Relaxed surfaces of TiCr2W2Ge5Co5 (Imm2)

Miller indices refer to the conventional cell with roughly a = 3.9 Å, b = 19.6 Å, c = 5.5 Å. A slab's termination, or an adsorbate's site, needn't be the most stable one. Unless it was free, the lattice is the bulk crystal's, which may come from another functional.

A (010) slab with N added as an adsorbate (10 Co, 4 Cr, 10 Ge, 1 N, 2 Ti and 4 W atoms), relaxed in RPBE with the first 18 atoms held:
31
Lattice="5.6078 0 0 0 7.9914 0 0 0 22.8487" pbc="T T F"
Ge 2.844 0.144 6.128
Ge 2.844 4.14 6.128
Cr 5.529 0.144 6.27
Co 4.19 2.142 6.269
Cr 5.529 4.14 6.27
Co 4.19 6.138 6.269
Co 1.451 0.144 8.136
W 2.816 2.142 8.14
Co 1.451 4.14 8.136
W 2.816 6.138 8.14
Ge 0.026 2.142 8.19
Ge 0.026 6.138 8.19
Ge 2.789 0.144 10.174
Ti 5.596 0.144 10.174
Co 4.163 2.142 10.174
Ge 2.789 4.14 10.174
Ti 5.596 4.14 10.174
Co 4.163 6.138 10.174
Ge 0.005 2.142 12.087
Co 1.445 0.148 12.208
W 2.773 2.142 12.172
Co 1.446 4.136 12.207
Ge 0.031 6.137 12.248
W 2.835 6.138 12.231
Co 4.195 2.142 14.07
Co 4.218 6.139 14.14
Ge 2.938 0.157 14.17
Cr 0.201 0.343 14.245
Cr 0.202 3.939 14.246
Ge 2.94 4.127 14.169
N 0.238 2.142 14.821

A (010) slab with N added as an adsorbate (10 Co, 4 Cr, 10 Ge, 1 N, 2 Ti and 4 W atoms, net moment 2.8 μB), relaxed in RPBE with the first 18 atoms held:
31
Lattice="5.6078 0 0 0 7.9914 0 0 0 22.8487" pbc="T T F"
Ge 2.844 0.144 6.128
Ge 2.844 4.14 6.128
Cr 5.529 0.144 6.27
Co 4.19 2.142 6.269
Cr 5.529 4.14 6.27
Co 4.19 6.138 6.269
Co 1.451 0.144 8.136
W 2.816 2.142 8.14
Co 1.451 4.14 8.136
W 2.816 6.138 8.14
Ge 0.026 2.142 8.19
Ge 0.026 6.138 8.19
Ge 2.789 0.144 10.174
Ti 5.596 0.144 10.174
Co 4.163 2.142 10.174
Ge 2.789 4.14 10.174
Ti 5.596 4.14 10.174
Co 4.163 6.138 10.174
Ge 0.034 2.156 12.15
Ge 0.034 6.124 12.15
Co 1.428 0.144 12.193
W 2.835 2.135 12.225
Co 1.471 4.14 12.211
W 2.835 6.145 12.225
Cr 5.601 0.145 14.018
Co 4.221 2.11 14.083
Cr 5.55 4.14 14.097
Co 4.22 6.17 14.084
Ge 2.845 4.14 14.239
Ge 2.766 0.145 14.267
N 1.037 0.145 15.283

A (010) slab (10 Co, 4 Cr, 10 Ge, 2 Ti and 4 W atoms), relaxed in RPBE with the first 18 atoms held:
30
Lattice="5.6078 0 0 0 7.9914 0 0 0 22.8487" pbc="T T F"
Ge 2.844 0.144 6.128
Ge 2.844 4.14 6.128
Cr 5.529 0.144 6.27
Co 4.19 2.142 6.269
Cr 5.529 4.14 6.27
Co 4.19 6.138 6.269
Co 1.451 0.144 8.136
W 2.816 2.142 8.14
Co 1.451 4.14 8.136
W 2.816 6.138 8.14
Ge 0.026 2.142 8.19
Ge 0.026 6.138 8.19
Ge 2.789 0.144 10.174
Ti 5.596 0.144 10.174
Co 4.163 2.142 10.174
Ge 2.789 4.14 10.174
Ti 5.596 4.14 10.174
Co 4.163 6.138 10.174
Co 1.451 0.144 12.211
Ge 0.027 2.142 12.16
W 2.816 2.142 12.207
Co 1.452 4.14 12.211
Ge 0.026 6.137 12.161
W 2.816 6.138 12.208
Cr 5.528 0.144 14.076
Co 4.192 2.142 14.079
Cr 5.529 4.139 14.078
Co 4.189 6.139 14.079
Ge 2.843 0.145 14.222
Ge 2.845 4.14 14.221
